Relaxed point defects in PbS (Cmcm)

Each is one defect in a periodic cell, named by the atoms that it adds and removes. Nearby atoms may have rearranged, and its site needn't be the most stable one. Unless it was free, the lattice is the bulk crystal's, which may come from another functional.

Tl in place of one Pb atom (Pb23S24Tl, charge +1), loosely relaxed in r2SCAN+rVV10:
48
Lattice="0 -11.7336 0 -6.1959 -5.8668 8.5164 -6.1959 -5.8668 -8.5164" pbc="T T T"
Tl -6.196 -15.647 -7.46
S -6.193 -13.093 -7.393
S -8.081 -15.943 -5.512
S -4.298 -4.201 -5.507
Pb -6.186 -7.298 -5.384
Pb -8.283 -13.213 -5.315
Pb -4.118 -13.214 -5.31
S -6.193 -10.021 -5.235
Pb -6.206 -16.108 -3.199
S -6.199 -13.426 -3.167
Pb -8.222 -10.22 -3.219
Pb -4.17 -10.224 -3.223
S -4.086 -7.567 -3.154
S -8.295 -19.294 -3.144
Pb -10.32 -19.096 -1.104
S -8.285 -15.924 -1.083
Pb -8.267 -13.236 -1.095
Pb -4.137 -13.236 -1.088
S -6.195 -10.068 -1.084
Pb -6.191 -7.38 -1.065
Pb -2.064 -7.369 -1.107
S -4.11 -4.187 -1.08
S -10.519 -10.094 -0.906
S -1.885 -10.09 -0.907
Pb -10.313 -16.116 1.046
Pb -6.197 -16.122 1.034
Pb -8.28 -10.258 1.044
Pb -4.117 -10.259 1.039
Pb -2.082 -4.383 1.022
S -8.28 -19.307 1.061
S -10.377 -13.434 1.075
S -6.19 -13.446 1.066
S -2.008 -13.435 1.074
S -4.101 -7.574 1.06
S -8.279 -15.939 3.156
Pb -8.251 -13.249 3.156
Pb -4.13 -13.247 3.159
S -6.199 -10.06 3.168
Pb -6.208 -7.38 3.155
S -4.109 -4.207 3.159
S -8.27 -19.307 5.312
Pb -6.185 -16.118 5.268
S -6.182 -13.436 5.287
Pb -8.229 -10.238 5.298
Pb -4.177 -10.233 5.297
S -4.118 -7.563 5.311
S -6.198 -10.072 7.319
Pb -6.211 -7.336 7.453

Tl in place of one Pb atom (Pb23S24Tl, atomic moments summing to 0.7 μB), relaxed in r2SCAN+rVV10:
48
Lattice="0 -11.7336 0 -6.1959 -5.8668 8.5164 -6.1959 -5.8668 -8.5164" pbc="T T T"
Tl -6.196 -16.002 -7.464
S -6.191 -13.278 -7.41
Pb -6.194 -7.307 -5.39
S -8.261 -15.904 -5.341
Pb -8.254 -13.206 -5.343
Pb -4.147 -13.218 -5.342
S -6.2 -9.997 -5.348
S -4.125 -4.175 -5.334
S -8.263 -19.262 -3.175
Pb -6.201 -16.106 -3.205
S -6.195 -13.42 -3.186
Pb -8.267 -10.205 -3.213
Pb -4.134 -10.228 -3.219
S -4.119 -7.547 -3.185
Pb -10.332 -19.104 -1.086
S -8.266 -15.909 -1.091
Pb -8.267 -13.227 -1.092
Pb -4.129 -13.238 -1.087
S -10.33 -10.074 -1.09
S -6.198 -10.066 -1.089
S -2.074 -10.084 -1.098
Pb -6.194 -7.383 -1.087
Pb -2.057 -7.386 -1.089
S -4.127 -4.187 -1.094
Pb -10.356 -16.109 1.042
Pb -6.194 -16.116 1.036
Pb -8.278 -10.244 1.046
Pb -4.119 -10.244 1.043
Pb -2.034 -4.376 1.029
S -8.27 -19.294 1.064
S -10.328 -13.417 1.079
S -6.19 -13.435 1.071
S -2.058 -13.419 1.077
S -4.112 -7.561 1.064
S -8.259 -15.926 3.169
Pb -8.252 -13.247 3.169
Pb -4.136 -13.236 3.169
S -6.197 -10.057 3.168
Pb -6.206 -7.375 3.178
S -4.129 -4.182 3.168
S -8.25 -19.285 5.339
Pb -6.189 -16.114 5.277
S -6.185 -13.427 5.318
Pb -8.261 -10.233 5.298
Pb -4.131 -10.211 5.295
S -4.137 -7.529 5.337
S -6.192 -10.01 7.435
Pb -6.206 -7.308 7.466

Tl in place of one Pb atom (Pb63S64Tl, charge -1), relaxed in r2SCAN+rVV10:
128
Lattice="-16.5223 0 0 -8.2612 -11.7336 8.5164 -8.2612 11.7336 8.5164" pbc="T T T"
Tl -16.527 1.323 1.068
S -16.523 -4.179 3.183
S -12.386 -4.188 3.195
S -8.261 -4.19 3.194
S -4.137 -4.19 3.195
Pb -16.523 -1.485 3.16
Pb -12.385 -1.504 3.199
Pb -8.261 -1.504 3.196
Pb -4.138 -1.504 3.198
S -10.328 1.678 3.19
S -6.198 1.678 3.189
Pb -18.557 4.35 3.16
Pb -14.492 4.35 3.161
Pb -10.338 4.363 3.196
Pb -6.189 4.362 3.196
S -18.654 1.682 3.267
S -14.394 1.682 3.268
Pb -18.587 -4.361 5.317
Pb -14.458 -4.361 5.316
Pb -10.33 -4.377 5.331
Pb -6.192 -4.377 5.331
S -18.588 -1.674 5.318
S -14.458 -1.674 5.318
S -10.325 -1.686 5.326
S -6.197 -1.686 5.327
Pb -20.647 1.511 5.315
Pb -16.525 1.507 5.303
Pb -12.403 1.51 5.315
Pb -8.263 1.509 5.328
S -20.671 4.205 5.342
S -16.525 4.193 5.319
S -12.377 4.204 5.341
S -8.263 4.195 5.313
S -22.659 -10.058 7.38
S -10.39 -10.059 7.378
Pb -18.599 -7.373 7.446
Pb -14.451 -7.374 7.447
S -20.651 -4.183 7.447
S -16.523 -4.183 7.448
S -12.393 -4.184 7.447
Pb -20.654 -1.496 7.449
Pb -16.522 -1.497 7.444
Pb -12.391 -1.496 7.448
Pb -18.592 4.363 7.443
Pb -14.457 4.363 7.443
S -20.648 7.546 7.447
S -16.523 7.544 7.447
S -12.398 7.546 7.447
Pb -20.646 10.231 7.443
Pb -16.522 10.23 7.445
Pb -12.398 10.231 7.442
S -18.591 -10.058 7.454
S -14.46 -10.058 7.453
Pb -22.753 -7.389 7.478
Pb -10.3 -7.39 7.475
S -8.262 -4.171 7.456
Pb -8.261 -1.485 7.459
S -22.735 1.689 7.466
S -18.589 1.679 7.453
S -14.46 1.679 7.454
S -10.314 1.688 7.465
Pb -22.724 4.37 7.452
Pb -10.324 4.368 7.453
S -8.261 7.557 7.458
Pb -8.26 10.252 7.479
Pb -20.687 -10.227 9.586
Pb -16.526 -10.221 9.581
Pb -12.366 -10.227 9.582
S -24.785 -7.47 9.583
S -20.663 -7.545 9.581
S -16.525 -7.536 9.582
S -12.386 -7.545 9.581
Pb -22.731 -4.37 9.579
Pb -18.588 -4.361 9.58
Pb -14.456 -4.361 9.58
Pb -10.314 -4.37 9.579
S -22.718 -1.679 9.579
S -18.586 -1.675 9.579
S -14.46 -1.675 9.579
S -10.326 -1.679 9.579
Pb -24.786 1.514 9.581
Pb -20.664 1.503 9.58
Pb -16.525 1.512 9.581
Pb -12.387 1.504 9.581
S -24.785 4.202 9.583
S -20.649 4.193 9.582
S -16.524 4.197 9.581
S -12.4 4.193 9.581
Pb -22.723 7.345 9.58
Pb -10.322 7.343 9.581
Pb -18.583 7.363 9.58
Pb -14.461 7.363 9.581
S -22.704 10.028 9.58
S -10.341 10.027 9.58
S -18.584 10.051 9.58
S -14.461 10.051 9.58
S -24.783 -4.171 11.702
S -20.652 -4.184 11.71
S -16.522 -4.183 11.709
S -12.394 -4.183 11.71
Pb -24.784 -1.485 11.697
Pb -20.653 -1.496 11.706
Pb -16.522 -1.497 11.71
Pb -12.39 -1.496 11.706
S -26.838 1.688 11.694
S -22.733 1.687 11.695
S -18.59 1.676 11.705
S -14.46 1.676 11.705
Pb -26.846 4.368 11.706
Pb -22.727 4.367 11.704
Pb -18.592 4.359 11.715
Pb -14.456 4.36 11.714
Pb -26.853 -4.373 13.83
Pb -22.715 -4.374 13.831
Pb -18.587 -4.358 13.845
Pb -14.457 -4.358 13.845
S -26.848 -1.684 13.833
S -22.72 -1.684 13.833
S -18.588 -1.672 13.841
S -14.457 -1.672 13.841
Pb -28.928 1.508 13.849
Pb -24.788 1.507 13.836
Pb -20.646 1.507 13.848
S -28.9 4.202 13.822
S -24.785 4.194 13.849
S -20.671 4.201 13.822
S -16.523 4.189 13.842
Pb -16.527 1.503 13.857

One S vacancy (Pb24S23), relaxed in r2SCAN+rVV10:
47
Lattice="0 -11.7337 0 -6.1959 -5.8668 8.5164 -6.1959 -5.8668 -8.5164" pbc="T T T"
Pb -6.194 -15.787 -7.47
S -8.236 -16.005 -5.355
Pb -8.206 -13.357 -5.352
Pb -6.237 -7.29 -5.432
Pb -4.156 -13.308 -5.341
S -6.213 -10.016 -5.335
S -4.132 -4.208 -5.319
Pb -6.19 -16.146 -3.181
S -6.196 -13.444 -3.17
Pb -8.248 -10.241 -3.238
Pb -4.132 -10.234 -3.233
S -8.314 -19.277 -3.116
S -4.094 -7.544 -3.137
Pb -10.35 -19.199 -1.054
S -8.275 -15.912 -1.07
Pb -8.249 -13.225 -1.076
Pb -4.133 -13.231 -1.079
S -10.334 -10.129 -1.089
S -6.2 -10.067 -1.079
S -2.071 -10.05 -1.103
Pb -6.206 -7.389 -1.057
Pb -2.071 -7.401 -1.084
S -4.127 -4.18 -1.073
Pb -10.344 -16.126 1.039
Pb -4.118 -10.262 1.044
S -8.281 -19.319 1.072
Pb -6.193 -16.102 1.062
S -10.333 -13.441 1.093
S -6.19 -13.423 1.078
S -2.049 -13.435 1.063
Pb -8.256 -10.27 1.053
S -4.102 -7.578 1.061
Pb -2.053 -4.383 1.063
S -8.27 -15.92 3.165
Pb -8.262 -13.233 3.205
Pb -4.126 -13.217 3.205
S -6.195 -10.045 3.176
Pb -6.186 -7.37 3.188
S -4.116 -4.172 3.164
S -8.276 -19.229 5.304
Pb -6.197 -16.133 5.278
S -6.184 -13.446 5.309
Pb -8.241 -10.183 5.348
S -4.077 -7.489 5.285
Pb -4.154 -10.191 5.358
S -6.168 -9.925 7.439
Pb -6.136 -7.164 7.56

One S vacancy (Pb24S23, charge +2), relaxed in HSE06:
47
Lattice="0 -11.7337 0 -6.1959 -5.8668 8.5164 -6.1959 -5.8668 -8.5164" pbc="T T T"
Pb -6.202 -16.594 -7.515
S -8.14 -15.865 -5.438
S -4.249 -4.148 -5.422
Pb -6.201 -7.487 -5.286
Pb -8.354 -13.232 -5.233
Pb -4.047 -13.249 -5.213
S -6.198 -10.096 -5.196
Pb -6.202 -16.088 -3.222
S -8.329 -19.253 -3.095
S -6.197 -13.417 -3.126
Pb -8.222 -10.211 -3.136
Pb -4.138 -10.219 -3.146
S -4.055 -7.528 -3.092
Pb -10.235 -19.055 -1.17
Pb -2.125 -7.33 -1.191
Pb -4.168 -13.23 -1.055
S -6.193 -10.006 -1.063
S -8.313 -15.903 -1.041
Pb -8.232 -13.244 -1.048
S -10.429 -9.966 -0.989
S -1.961 -9.971 -0.996
Pb -6.19 -7.34 -0.999
S -4.095 -4.153 -1.049
S -8.283 -19.264 1.074
Pb -10.248 -16.077 1.082
Pb -6.193 -16.082 1.068
S -10.417 -13.393 1.069
S -6.192 -13.413 1.075
S -1.958 -13.387 1.064
Pb -8.279 -10.198 1.056
Pb -4.107 -10.196 1.065
S -4.103 -7.527 1.073
Pb -2.138 -4.338 1.063
Pb -6.197 -7.337 3.119
S -4.081 -4.165 3.15
S -8.297 -15.886 3.157
Pb -8.227 -13.227 3.166
Pb -4.143 -13.236 3.16
S -6.198 -10.002 3.171
S -8.337 -19.276 5.245
S -4.046 -7.535 5.241
S -6.184 -13.412 5.262
Pb -8.272 -10.238 5.262
Pb -4.148 -10.233 5.257
Pb -6.184 -16.072 5.35
S -6.195 -10.105 7.286
Pb -6.174 -7.508 7.377

One S vacancy (Pb24S23, charge +1, atomic moments summing to 0.4 μB), relaxed in HSE06:
47
Lattice="0 -11.7337 0 -6.1959 -5.8668 8.5164 -6.1959 -5.8668 -8.5164" pbc="T T T"
Pb -6.197 -15.831 -7.463
S -8.227 -15.96 -5.358
Pb -6.209 -7.335 -5.437
Pb -8.327 -13.316 -5.251
S -6.206 -10.001 -5.301
S -4.158 -4.185 -5.341
Pb -4.046 -13.282 -5.234
Pb -6.193 -16.125 -3.184
S -6.196 -13.444 -3.151
Pb -8.229 -10.217 -3.215
Pb -4.148 -10.217 -3.209
S -8.329 -19.268 -3.098
S -4.067 -7.538 -3.113
Pb -2.125 -7.398 -1.164
Pb -10.266 -19.169 -1.148
S -8.29 -15.908 -1.058
Pb -8.231 -13.246 -1.07
Pb -4.16 -13.248 -1.07
S -10.346 -10.09 -1.081
S -6.196 -10.046 -1.076
S -2.051 -10.043 -1.083
S -4.111 -4.173 -1.062
Pb -6.201 -7.388 -1.026
S -8.279 -19.317 1.069
Pb -10.311 -16.105 1.06
Pb -6.193 -16.093 1.063
S -10.365 -13.428 1.071
S -6.192 -13.428 1.076
S -2.018 -13.422 1.067
Pb -8.26 -10.252 1.056
Pb -4.122 -10.248 1.051
S -4.103 -7.58 1.066
Pb -2.078 -4.363 1.066
Pb -6.185 -7.382 3.14
S -8.283 -15.913 3.154
Pb -8.233 -13.249 3.19
Pb -4.148 -13.24 3.187
S -6.198 -10.039 3.177
S -4.101 -4.173 3.155
S -8.317 -19.258 5.265
Pb -6.192 -16.124 5.302
S -6.187 -13.454 5.282
Pb -8.24 -10.21 5.329
Pb -4.163 -10.21 5.337
S -4.054 -7.517 5.254
S -6.183 -9.963 7.387
Pb -6.167 -7.292 7.556

One S vacancy (Pb24S23), relaxed in HSE06:
47
Lattice="0 -11.7337 0 -6.1959 -5.8668 8.5164 -6.1959 -5.8668 -8.5164" pbc="T T T"
Pb -6.195 -15.816 -7.46
S -8.235 -15.999 -5.357
Pb -8.21 -13.368 -5.35
Pb -6.239 -7.311 -5.437
Pb -4.156 -13.316 -5.341
S -6.215 -10.015 -5.338
S -4.131 -4.199 -5.322
Pb -6.189 -16.128 -3.178
S -6.197 -13.451 -3.174
Pb -8.244 -10.219 -3.237
Pb -4.137 -10.215 -3.233
S -8.314 -19.28 -3.118
S -4.092 -7.549 -3.135
Pb -10.337 -19.205 -1.071
S -8.276 -15.904 -1.07
Pb -8.243 -13.241 -1.082
Pb -4.139 -13.246 -1.086
S -10.337 -10.121 -1.088
S -6.2 -10.061 -1.079
S -2.072 -10.041 -1.101
Pb -6.206 -7.406 -1.059
Pb -2.077 -7.408 -1.093
S -4.124 -4.173 -1.074
Pb -10.349 -16.109 1.039
Pb -4.125 -10.248 1.047
S -8.29 -19.326 1.072
Pb -6.192 -16.082 1.063
S -10.334 -13.444 1.096
S -6.191 -13.427 1.081
S -2.05 -13.438 1.066
Pb -8.252 -10.255 1.054
S -4.091 -7.587 1.06
Pb -2.046 -4.367 1.062
S -8.272 -15.911 3.162
Pb -8.255 -13.245 3.207
Pb -4.136 -13.232 3.207
S -6.198 -10.042 3.177
Pb -6.184 -7.389 3.184
S -4.112 -4.166 3.161
S -8.277 -19.237 5.307
Pb -6.198 -16.114 5.279
S -6.184 -13.453 5.316
S -4.079 -7.49 5.291
Pb -8.236 -10.171 5.356
Pb -4.159 -10.172 5.364
S -6.166 -9.921 7.439
Pb -6.132 -7.19 7.557

One Pb vacancy (Pb23S24), relaxed in r2SCAN+rVV10:
47
Lattice="0 -11.7337 0 -6.1959 -5.8668 8.5164 -6.1959 -5.8668 -8.5164" pbc="T T T"
S -6.45 -13.999 -7.219
S -7.492 -15.451 -6.152
S -6.228 -9.912 -5.451
Pb -6.041 -7.212 -5.449
Pb -4.135 -13.301 -5.339
Pb -8.365 -12.99 -5.256
S -4.023 -4.221 -5.261
Pb -6.132 -16.033 -3.299
S -6.197 -13.364 -3.258
Pb -4.096 -10.237 -3.234
S -4.115 -7.532 -3.248
S -8.324 -19.224 -3.084
Pb -8.197 -10.17 -3.139
S -10.256 -10.199 -1.156
S -2.119 -10.102 -1.23
S -4.192 -4.19 -1.206
Pb -10.278 -19.3 -1.072
S -8.258 -15.914 -1.072
Pb -8.235 -13.248 -1.095
Pb -4.127 -13.231 -1.104
S -6.12 -10.04 -1.064
Pb -6.159 -7.347 -1.077
Pb -2.017 -7.444 -1.045
S -8.23 -19.349 1.033
Pb -6.181 -16.138 1.038
S -2.065 -13.365 0.977
Pb -3.926 -10.188 0.968
S -4.065 -7.518 1.021
Pb -2.016 -4.295 1.049
Pb -10.287 -16.122 1.071
S -6.142 -13.45 1.05
S -10.285 -13.418 1.056
Pb -8.266 -10.302 1.065
S -8.214 -15.937 3.141
S -4.077 -4.191 3.138
Pb -8.179 -13.262 3.194
Pb -4.142 -13.228 3.164
S -6.143 -10.105 3.158
Pb -6.225 -7.448 3.192
S -8.234 -19.298 5.295
Pb -6.128 -16.159 5.31
S -6.12 -13.472 5.266
Pb -8.283 -10.283 5.271
S -4.098 -7.594 5.307
Pb -4.241 -10.267 5.452
S -6.09 -9.984 7.416
Pb -6.202 -7.221 7.521

One Pb vacancy (Pb23S24, charge -1, atomic moments summing to 0.7 μB), relaxed in r2SCAN+rVV10:
47
Lattice="0 -11.7337 0 -6.1959 -5.8668 8.5164 -6.1959 -5.8668 -8.5164" pbc="T T T"
S -6.2 -13.175 -7.419
Pb -8.22 -13.286 -5.36
Pb -4.198 -13.267 -5.372
S -6.183 -9.913 -5.404
Pb -6.164 -7.211 -5.405
S -8.318 -15.938 -5.29
S -4.088 -4.194 -5.289
S -8.243 -19.241 -3.18
Pb -6.212 -16.058 -3.235
S -6.197 -13.378 -3.196
Pb -8.282 -10.209 -3.185
Pb -4.105 -10.24 -3.184
S -4.146 -7.541 -3.199
S -8.235 -15.902 -1.1
Pb -4.111 -13.269 -1.066
Pb -8.276 -13.226 -1.072
S -10.282 -10.112 -1.118
S -6.194 -10.076 -1.079
S -2.109 -10.133 -1.125
Pb -6.193 -7.409 -1.103
S -4.151 -4.205 -1.105
Pb -10.389 -19.202 -1.016
Pb -1.997 -7.488 -1.005
Pb -10.423 -16.114 1.04
S -8.272 -19.274 1.079
Pb -6.191 -16.118 1.06
S -10.279 -13.393 1.077
S -6.187 -13.433 1.084
S -2.116 -13.403 1.094
Pb -8.366 -10.234 1.07
Pb -4.036 -10.25 1.066
S -4.122 -7.555 1.101
Pb -1.96 -4.399 1.056
S -8.232 -15.944 3.189
Pb -8.266 -13.28 3.17
Pb -4.128 -13.264 3.187
S -6.199 -10.091 3.168
Pb -6.207 -7.428 3.233
S -4.156 -4.194 3.194
Pb -6.18 -16.124 5.343
Pb -8.309 -10.251 5.286
Pb -4.096 -10.229 5.295
S -8.236 -19.28 5.375
S -6.201 -13.431 5.379
S -4.145 -7.517 5.358
S -6.208 -9.931 7.503
Pb -6.236 -7.23 7.539

One Pb vacancy (Pb23S24, charge +2), relaxed in r2SCAN+rVV10:
47
Lattice="0 -11.7337 0 -6.1959 -5.8668 8.5164 -6.1959 -5.8668 -8.5164" pbc="T T T"
S -6.199 -15.737 -6.792
S -7.89 -15.963 -5.574
S -4.506 -15.936 -5.574
S -6.208 -10.013 -5.361
Pb -6.18 -7.32 -5.385
Pb -8.246 -13.243 -5.246
Pb -4.147 -13.229 -5.233
S -6.204 -13.485 -3.168
Pb -8.283 -10.222 -3.18
Pb -4.079 -10.242 -3.174
S -8.311 -19.248 -3.122
S -4.078 -7.54 -3.122
Pb -6.205 -16.18 -2.938
Pb -10.228 -19.162 -1.128
S -8.305 -15.93 -1.071
Pb -8.265 -13.243 -1.057
S -10.313 -10.086 -1.133
S -2.083 -10.081 -1.135
Pb -2.129 -7.43 -1.148
S -4.108 -4.194 -1.071
Pb -4.156 -13.245 -1.05
S -6.201 -10.087 -1.045
Pb -6.182 -7.396 -0.987
S -10.374 -13.42 1.016
S -2.027 -13.416 1.03
Pb -8.257 -10.267 0.965
Pb -4.122 -10.26 0.956
S -8.298 -19.32 1.05
Pb -10.325 -16.111 1.14
Pb -6.193 -16.108 1.12
S -6.202 -13.425 1.062
S -4.084 -7.583 1.052
Pb -2.066 -4.375 1.135
S -8.313 -15.905 3.131
Pb -6.192 -7.383 3.136
S -4.085 -4.163 3.138
Pb -8.21 -13.2 3.189
Pb -4.165 -13.192 3.187
S -6.207 -10.056 3.161
S -8.394 -19.263 5.175
S -6.198 -13.417 5.226
S -3.989 -7.529 5.157
Pb -6.162 -16.109 5.375
Pb -8.167 -10.2 5.394
Pb -4.249 -10.204 5.398
S -6.209 -9.874 7.256
Pb -6.208 -7.104 7.676

One Pb vacancy (Pb23S24, charge +1, atomic moments summing to 0.7 μB), loosely relaxed in r2SCAN+rVV10:
47
Lattice="0 -11.7337 0 -6.1959 -5.8668 8.5164 -6.1959 -5.8668 -8.5164" pbc="T T T"
S -5.801 -15.595 -6.933
S -4.346 -4.196 -5.552
S -6.198 -9.943 -5.382
Pb -6.234 -7.239 -5.434
S -8.316 -16.011 -5.261
Pb -8.264 -13.353 -5.26
Pb -4.083 -13.228 -5.247
S -6.193 -13.467 -3.198
Pb -8.259 -10.246 -3.224
Pb -4.1 -10.241 -3.175
S -8.344 -19.261 -3.125
Pb -6.279 -16.159 -3.07
S -4.086 -7.54 -3.126
S -10.273 -10.15 -1.199
Pb -2.138 -7.439 -1.159
Pb -10.258 -19.23 -1.1
S -8.292 -15.931 -1.101
Pb -8.279 -13.24 -1.066
S -6.212 -10.088 -1.093
S -2.077 -10.08 -1.135
S -4.13 -4.181 -1.074
Pb -4.192 -13.238 -1.043
Pb -6.182 -7.408 -1.01
S -8.299 -19.334 1.038
S -10.36 -13.399 1.019
Pb -8.171 -10.284 0.966
S -4.113 -7.592 1.032
Pb -10.359 -16.085 1.125
Pb -6.193 -16.105 1.097
S -6.224 -13.423 1.055
S -2.073 -13.397 1.065
Pb -4.004 -10.282 1.064
Pb -2.082 -4.374 1.106
S -8.322 -15.916 3.123
S -6.219 -10.062 3.148
S -4.122 -4.168 3.125
Pb -8.222 -13.215 3.214
Pb -4.176 -13.212 3.222
Pb -6.162 -7.392 3.151
S -8.35 -19.23 5.221
S -4.046 -7.505 5.204
S -6.227 -13.445 5.252
Pb -4.156 -10.223 5.34
Pb -6.176 -16.135 5.354
Pb -8.129 -10.168 5.451
S -6.259 -9.848 7.36
Pb -6.22 -7.103 7.666

One Pb vacancy (Pb23S24, charge +2), relaxed in HSE06:
47
Lattice="0 -11.7337 0 -6.1959 -5.8668 8.5164 -6.1959 -5.8668 -8.5164" pbc="T T T"
S -6.2 -15.721 -6.797
S -7.863 -15.95 -5.586
S -4.536 -15.92 -5.588
S -6.211 -10.01 -5.361
Pb -6.178 -7.336 -5.388
Pb -8.252 -13.262 -5.231
Pb -4.145 -13.24 -5.215
S -6.203 -13.492 -3.161
Pb -8.28 -10.208 -3.177
Pb -4.076 -10.226 -3.177
S -8.313 -19.253 -3.119
S -4.075 -7.544 -3.115
Pb -6.208 -16.166 -2.916
S -10.304 -10.088 -1.157
S -2.092 -10.083 -1.157
Pb -2.144 -7.444 -1.164
Pb -10.209 -19.176 -1.144
S -8.313 -15.917 -1.064
Pb -8.262 -13.254 -1.06
Pb -4.159 -13.256 -1.053
S -4.107 -4.179 -1.064
S -6.196 -10.069 -1.048
Pb -6.179 -7.395 -0.984
S -8.302 -19.332 1.047
S -10.392 -13.424 1.013
S -2.012 -13.418 1.032
Pb -8.252 -10.257 0.96
Pb -4.12 -10.252 0.953
S -4.081 -7.596 1.047
Pb -6.194 -16.091 1.132
S -6.203 -13.426 1.065
Pb -10.319 -16.091 1.162
Pb -2.071 -4.354 1.152
S -8.313 -15.895 3.126
Pb -6.191 -7.404 3.131
S -4.082 -4.157 3.135
Pb -8.205 -13.216 3.199
Pb -4.17 -13.21 3.195
S -6.208 -10.055 3.15
S -3.977 -7.544 5.146
S -8.41 -19.275 5.161
S -6.197 -13.438 5.218
Pb -6.163 -16.107 5.382
Pb -8.161 -10.193 5.402
Pb -4.258 -10.199 5.402
S -6.204 -9.863 7.25
Pb -6.211 -7.123 7.689

One Pb vacancy (Pb23S24, charge +1, atomic moments summing to 0.7 μB), relaxed in HSE06:
47
Lattice="0 -11.7337 0 -6.1959 -5.8668 8.5164 -6.1959 -5.8668 -8.5164" pbc="T T T"
S -5.803 -15.588 -6.937
S -4.368 -4.18 -5.569
S -6.194 -9.94 -5.381
Pb -6.231 -7.259 -5.44
S -8.304 -16.005 -5.267
Pb -8.286 -13.371 -5.234
Pb -4.067 -13.243 -5.226
S -6.195 -13.471 -3.193
Pb -8.265 -10.229 -3.208
Pb -4.093 -10.22 -3.17
S -8.339 -19.262 -3.127
Pb -6.287 -16.14 -3.061
S -4.08 -7.541 -3.116
S -10.281 -10.15 -1.202
S -2.085 -10.079 -1.153
Pb -2.151 -7.45 -1.17
Pb -10.235 -19.243 -1.12
S -8.293 -15.917 -1.109
Pb -8.283 -13.248 -1.074
S -6.213 -10.072 -1.093
S -4.133 -4.172 -1.066
Pb -4.198 -13.254 -1.048
Pb -6.176 -7.41 -1.006
S -8.301 -19.341 1.036
S -10.378 -13.404 1.006
Pb -8.157 -10.267 0.964
S -4.108 -7.606 1.039
Pb -10.354 -16.065 1.142
Pb -6.191 -16.094 1.103
S -6.23 -13.428 1.055
S -2.057 -13.401 1.071
Pb -3.987 -10.277 1.075
Pb -2.081 -4.354 1.111
S -8.326 -15.906 3.116
S -6.22 -10.058 3.142
Pb -6.159 -7.403 3.149
S -4.123 -4.158 3.124
Pb -8.224 -13.229 3.216
Pb -4.176 -13.223 3.223
S -8.359 -19.241 5.214
S -6.23 -13.464 5.246
S -4.05 -7.509 5.207
Pb -4.142 -10.211 5.319
Pb -6.173 -16.137 5.362
Pb -8.136 -10.165 5.458
S -6.255 -9.851 7.35
Pb -6.226 -7.139 7.665

One Pb vacancy (Pb23S24), relaxed in HSE06:
47
Lattice="0 -11.7337 0 -6.1959 -5.8668 8.5164 -6.1959 -5.8668 -8.5164" pbc="T T T"
S -6.464 -13.993 -7.213
S -7.498 -15.435 -6.145
S -6.234 -9.921 -5.457
Pb -6.037 -7.242 -5.443
Pb -4.141 -13.319 -5.34
Pb -8.355 -13 -5.253
S -4.015 -4.215 -5.243
Pb -6.12 -16.037 -3.285
S -6.199 -13.383 -3.258
Pb -4.095 -10.222 -3.234
S -4.115 -7.538 -3.242
S -8.324 -19.238 -3.082
Pb -8.201 -10.166 -3.137
S -10.238 -10.19 -1.179
S -2.135 -10.092 -1.25
S -4.194 -4.183 -1.209
Pb -10.256 -19.305 -1.09
S -8.262 -15.905 -1.067
Pb -8.234 -13.263 -1.095
Pb -4.125 -13.249 -1.109
S -6.122 -10.032 -1.073
Pb -6.16 -7.361 -1.078
Pb -2.022 -7.454 -1.045
S -8.236 -19.355 1.04
Pb -6.183 -16.12 1.042
S -2.05 -13.374 0.969
Pb -3.925 -10.174 0.956
S -4.058 -7.528 1.02
Pb -10.285 -16.102 1.076
S -6.143 -13.454 1.057
S -10.299 -13.421 1.053
Pb -8.264 -10.285 1.071
Pb -2.017 -4.28 1.068
S -8.212 -15.925 3.139
S -4.075 -4.187 3.129
Pb -8.186 -13.272 3.193
Pb -4.148 -13.25 3.165
S -6.145 -10.092 3.16
Pb -6.228 -7.455 3.191
S -8.241 -19.3 5.29
Pb -6.122 -16.141 5.311
S -6.12 -13.476 5.262
Pb -8.277 -10.265 5.269
S -4.09 -7.597 5.301
Pb -4.25 -10.252 5.467
S -6.087 -9.973 7.423
Pb -6.209 -7.247 7.513

One Pb vacancy (Pb23S24, charge -1, atomic moments summing to 0.7 μB), relaxed in HSE06:
47
Lattice="0 -11.7337 0 -6.1959 -5.8668 8.5164 -6.1959 -5.8668 -8.5164" pbc="T T T"
S -6.198 -13.145 -7.421
Pb -8.216 -13.31 -5.376
Pb -4.2 -13.279 -5.383
S -6.186 -9.903 -5.411
Pb -6.164 -7.226 -5.4
S -8.342 -15.94 -5.27
S -4.067 -4.185 -5.269
S -8.249 -19.253 -3.165
Pb -6.213 -16.053 -3.225
S -6.201 -13.39 -3.196
Pb -8.278 -10.202 -3.186
Pb -4.103 -10.227 -3.187
S -4.148 -7.549 -3.188
S -8.24 -15.889 -1.102
Pb -4.112 -13.272 -1.071
Pb -8.28 -13.236 -1.074
S -10.265 -10.115 -1.14
S -6.192 -10.064 -1.085
S -2.128 -10.128 -1.144
Pb -6.194 -7.421 -1.115
S -4.154 -4.186 -1.109
Pb -10.392 -19.225 -1.012
Pb -1.994 -7.501 -1.003
Pb -10.425 -16.098 1.049
S -8.277 -19.281 1.086
Pb -6.193 -16.107 1.067
S -10.292 -13.405 1.081
S -6.189 -13.444 1.086
S -2.101 -13.417 1.091
Pb -8.373 -10.228 1.068
Pb -4.032 -10.244 1.065
S -4.115 -7.562 1.11
Pb -1.956 -4.384 1.062
S -8.229 -15.924 3.188
Pb -8.271 -13.285 3.17
Pb -4.124 -13.268 3.183
S -6.201 -10.083 3.166
Pb -6.203 -7.443 3.231
S -4.156 -4.177 3.19
Pb -6.179 -16.121 5.339
Pb -8.308 -10.237 5.293
Pb -4.102 -10.216 5.301
S -4.134 -7.522 5.346
S -8.235 -19.284 5.372
S -6.198 -13.445 5.388
S -6.204 -9.925 7.51
Pb -6.234 -7.253 7.523
